Relaxed surfaces of RuRh3Sn2Fe2 (Pn-3m)

Miller indices refer to the conventional cell with roughly a = 6.2 Å. A slab's termination, or an adsorbate's site, needn't be the most stable one. Unless it was free, the lattice is the bulk crystal's, which may come from another functional.

A (110) slab (12 Fe, 18 Rh, 6 Ru and 12 Sn atoms, net moment 54.2 μB), relaxed in r2SCAN with the first 16 atoms held:
48
Lattice="6.2068 0 0 0 8.7778 0 0 0 25.3922" pbc="T T F"
Rh 1.552 0 11.599
Ru 4.655 0 11.599
Fe 0 2.194 11.599
Sn 3.103 2.194 11.599
Ru 1.552 4.389 11.599
Rh 4.655 4.389 11.599
Fe 0 6.583 11.599
Sn 3.103 6.583 11.599
Sn 0 0 13.793
Fe 3.103 0 13.793
Rh 1.552 2.194 13.793
Rh 4.655 2.194 13.793
Sn 0 4.389 13.793
Fe 3.103 4.389 13.793
Rh 1.552 6.583 13.793
Rh 4.655 6.583 13.793
Sn 3.103 2.194 6.931
Sn 3.103 6.583 6.931
Fe 0 2.194 7.246
Fe 0 6.583 7.246
Rh 4.661 0 7.35
Rh 1.546 4.389 7.35
Ru 1.589 0 7.355
Ru 4.618 4.389 7.355
Fe 3.099 0 9.344
Fe 3.108 4.389 9.344
Sn 0 0 9.424
Rh 1.577 2.195 9.406
Rh 4.629 2.194 9.406
Sn 0 4.389 9.424
Rh 1.577 6.582 9.406
Rh 4.629 6.584 9.406
Ru 1.541 0 15.977
Rh 4.677 0 15.986
Fe 0 2.194 16.028
Sn 3.103 2.194 15.965
Rh 1.53 4.389 15.986
Ru 4.666 4.389 15.977
Fe 0 6.583 16.028
Sn 3.103 6.583 15.965
Rh 1.527 2.194 18.034
Rh 4.68 2.195 18.034
Rh 1.527 6.584 18.034
Rh 4.68 6.583 18.034
Fe 3.06 0 18.115
Fe 3.147 4.389 18.115
Sn 0 0 18.431
Sn 0 4.389 18.431

A (211) slab (20 Fe, 30 Rh, 10 Ru and 20 Sn atoms, net moment 89.4 μB), relaxed in r2SCAN with the first 24 atoms held:
80
Lattice="8.7778 0 0 0 10.7505 0 0 0 27.0896" pbc="T T F"
Sn 0 0 12.278
Sn 4.389 0 12.278
Ru 0 2.688 12.278
Rh 4.389 2.688 12.278
Fe 0 5.375 12.278
Fe 4.389 5.375 12.278
Ru 0 8.063 12.278
Rh 4.389 8.063 12.278
Rh 2.194 0.896 13.545
Rh 6.583 0.896 13.545
Sn 2.194 3.584 13.545
Sn 6.583 3.584 13.545
Rh 2.194 6.271 13.545
Rh 6.583 6.271 13.545
Fe 2.194 8.959 13.545
Fe 6.583 8.959 13.545
Fe 0 1.792 14.812
Fe 4.389 1.792 14.812
Rh 0 4.479 14.812
Ru 4.389 4.479 14.812
Sn 0 7.167 14.812
Sn 4.389 7.167 14.812
Rh 0 9.855 14.812
Ru 4.389 9.855 14.812
Sn 0 7.12 7.132
Fe 0 1.657 7.407
Ru 0 4.479 7.44
Ru 0 9.781 7.511
Sn 2.353 10.676 8.283
Sn 6.425 10.676 8.283
Fe 2.164 5.362 8.517
Fe 6.614 5.362 8.517
Rh 2.051 2.6 8.605
Rh 6.727 2.6 8.605
Rh 2.144 7.982 8.615
Rh 6.634 7.982 8.615
Sn 4.389 3.594 9.315
Fe 4.389 8.903 9.567
Rh 0 0.799 9.786
Ru 4.389 0.872 9.773
Sn 0 3.556 9.844
Rh 0 6.217 9.805
Ru 4.389 6.232 9.773
Fe 0 8.916 9.754
Fe 2.221 1.765 10.963
Fe 6.557 1.765 10.963
Rh 2.265 4.454 11.031
Rh 6.513 4.454 11.031
Sn 2.21 7.156 11.029
Sn 6.568 7.156 11.029
Rh 2.209 9.873 11.017
Rh 6.569 9.873 11.017
Sn 2.215 0.015 16.057
Sn 6.562 0.015 16.057
Rh 2.258 2.706 16.076
Rh 6.519 2.706 16.076
Fe 2.228 5.408 16.111
Fe 6.55 5.408 16.111
Rh 2.213 8.044 16.074
Rh 6.564 8.044 16.074
Ru 0 0.967 17.275
Sn 0 3.644 17.253
Rh 4.389 6.319 17.328
Ru 0 6.37 17.311
Fe 0 9.018 17.334
Rh 4.389 0.921 17.363
Fe 4.389 9.017 17.476
Sn 4.389 3.578 17.684
Rh 2.09 4.601 18.479
Rh 6.688 4.601 18.479
Rh 2.156 9.943 18.472
Rh 6.622 9.943 18.472
Fe 2.143 1.788 18.588
Fe 6.634 1.788 18.588
Sn 2.323 7.263 18.784
Sn 6.455 7.263 18.784
Rh 0 2.696 19.61
Rh 0 8.136 19.594
Fe 0 5.493 19.651
Sn 0 0.05 19.899

A (111) slab (12 Fe, 18 Rh, 6 Ru and 12 Sn atoms, net moment 53.1 μB), relaxed in r2SCAN with the first 20 atoms held:
48
Lattice="8.7778 0 0 4.3889 7.6018 0 0 0 25.1705" pbc="T T F"
Fe 0 0 10.794
Fe 4.389 0 10.794
Fe 2.194 3.801 10.794
Fe 6.583 3.801 10.794
Rh 2.194 1.267 11.689
Rh 6.583 1.267 11.689
Rh 4.389 5.068 11.689
Ru 8.778 5.068 11.689
Sn 4.389 2.534 12.585
Sn 8.778 2.534 12.585
Sn 6.583 6.335 12.585
Sn 10.972 6.335 12.585
Ru 0 0 13.481
Rh 4.389 0 13.481
Rh 2.194 3.801 13.481
Rh 6.583 3.801 13.481
Fe 2.194 1.267 14.377
Fe 6.583 1.267 14.377
Fe 4.389 5.068 14.377
Fe 8.778 5.068 14.377
Fe 4.42 2.516 7.489
Fe 6.556 6.351 7.465
Rh 4.314 0.038 8.31
Rh 2.271 3.757 8.321
Rh 6.513 3.847 8.31
Ru 4.49 7.543 8.353
Sn 6.635 1.237 8.804
Sn 8.825 5.04 8.832
Sn 2.157 1.304 8.912
Sn 4.338 5.081 8.912
Rh 8.735 2.561 9.946
Rh 10.927 6.358 9.946
Ru 4.415 2.519 9.954
Rh 6.614 6.317 9.963
Ru 4.414 2.52 15.209
Rh 8.742 2.573 15.208
Rh 6.622 6.312 15.231
Rh 10.921 6.346 15.208
Sn 4.418 7.585 16.216
Sn 2.253 3.767 16.283
Sn 4.32 0.077 16.388
Sn 6.482 3.822 16.388
Rh 2.066 1.313 16.847
Ru 8.826 5.04 16.842
Rh 4.284 5.156 16.847
Rh 6.67 1.217 16.856
Fe 8.741 2.618 17.702
Fe 10.881 6.324 17.702

A (221) slab (20 Fe, 30 Rh, 10 Ru and 20 Sn atoms, net moment 90.6 μB), relaxed in r2SCAN with the first 40 atoms held:
80
Lattice="8.7778 0 0 4.3889 13.1666 0 0 0 26.3164" pbc="T T F"
Fe 2.194 3.657 10.831
Fe 6.583 3.657 10.831
Sn 4.389 10.241 10.831
Sn 8.778 10.241 10.831
Ru 4.389 5.12 11.348
Rh 8.778 5.12 11.348
Rh 6.583 11.704 11.348
Rh 10.972 11.704 11.348
Fe 0 0 11.865
Fe 4.389 0 11.865
Sn 2.194 6.583 11.865
Sn 6.583 6.583 11.865
Rh 2.194 1.463 12.382
Rh 6.583 1.463 12.382
Rh 4.389 8.046 12.382
Ru 8.778 8.046 12.382
Sn 4.389 2.926 12.9
Sn 8.778 2.926 12.9
Fe 6.583 9.509 12.9
Fe 10.972 9.509 12.9
Rh 2.194 4.389 13.417
Rh 6.583 4.389 13.417
Ru 4.389 10.972 13.417
Rh 8.778 10.972 13.417
Fe 4.389 5.852 13.934
Fe 8.778 5.852 13.934
Sn 6.583 12.435 13.934
Sn 10.972 12.435 13.934
Ru 4.389 0.731 14.451
Rh 8.778 0.731 14.451
Rh 6.583 7.315 14.451
Rh 10.972 7.315 14.451
Fe 2.194 2.194 14.969
Fe 6.583 2.194 14.969
Sn 4.389 8.778 14.969
Sn 8.778 8.778 14.969
Rh 4.389 3.657 15.486
Ru 8.778 3.657 15.486
Rh 6.583 10.241 15.486
Rh 10.972 10.241 15.486
Rh 2.296 0.024 7.519
Fe 4.295 1.509 7.932
Fe 8.886 1.581 7.952
Rh 2.2 3.041 8.429
Rh 6.601 2.982 8.466
Sn 4.413 4.557 8.539
Sn 8.771 4.564 8.531
Fe 6.617 11.055 8.865
Rh 2.201 5.809 9.411
Rh 6.593 5.831 9.415
Rh 4.499 12.524 9.425
Ru 8.675 12.522 9.422
Sn 6.595 0.612 9.575
Fe 4.401 7.27 9.831
Sn 2.186 0.85 9.89
Fe 8.771 7.332 9.851
Ru 8.729 2.256 10.343
Rh 4.443 2.256 10.361
Rh 6.581 8.788 10.356
Rh 10.97 8.727 10.45
Fe 4.376 11.666 15.979
Fe 8.788 11.668 15.986
Sn 2.176 5.058 16.215
Sn 6.606 5.107 16.301
Ru 4.374 6.587 16.366
Rh 8.792 6.639 16.387
Rh 10.98 13.099 16.437
Rh 6.593 13.116 16.463
Fe 10.984 8.032 17.015
Fe 6.594 8.059 17.016
Sn 4.248 1.506 17.104
Sn 8.95 1.555 17.148
Rh 6.57 2.634 17.358
Rh 4.437 9.483 17.422
Ru 8.77 9.522 17.425
Sn 6.605 10.905 18.244
Sn 11 10.698 18.329
Ru 4.305 12.334 18.275
Rh 8.917 12.345 18.301
Fe 6.662 0.5 18.819
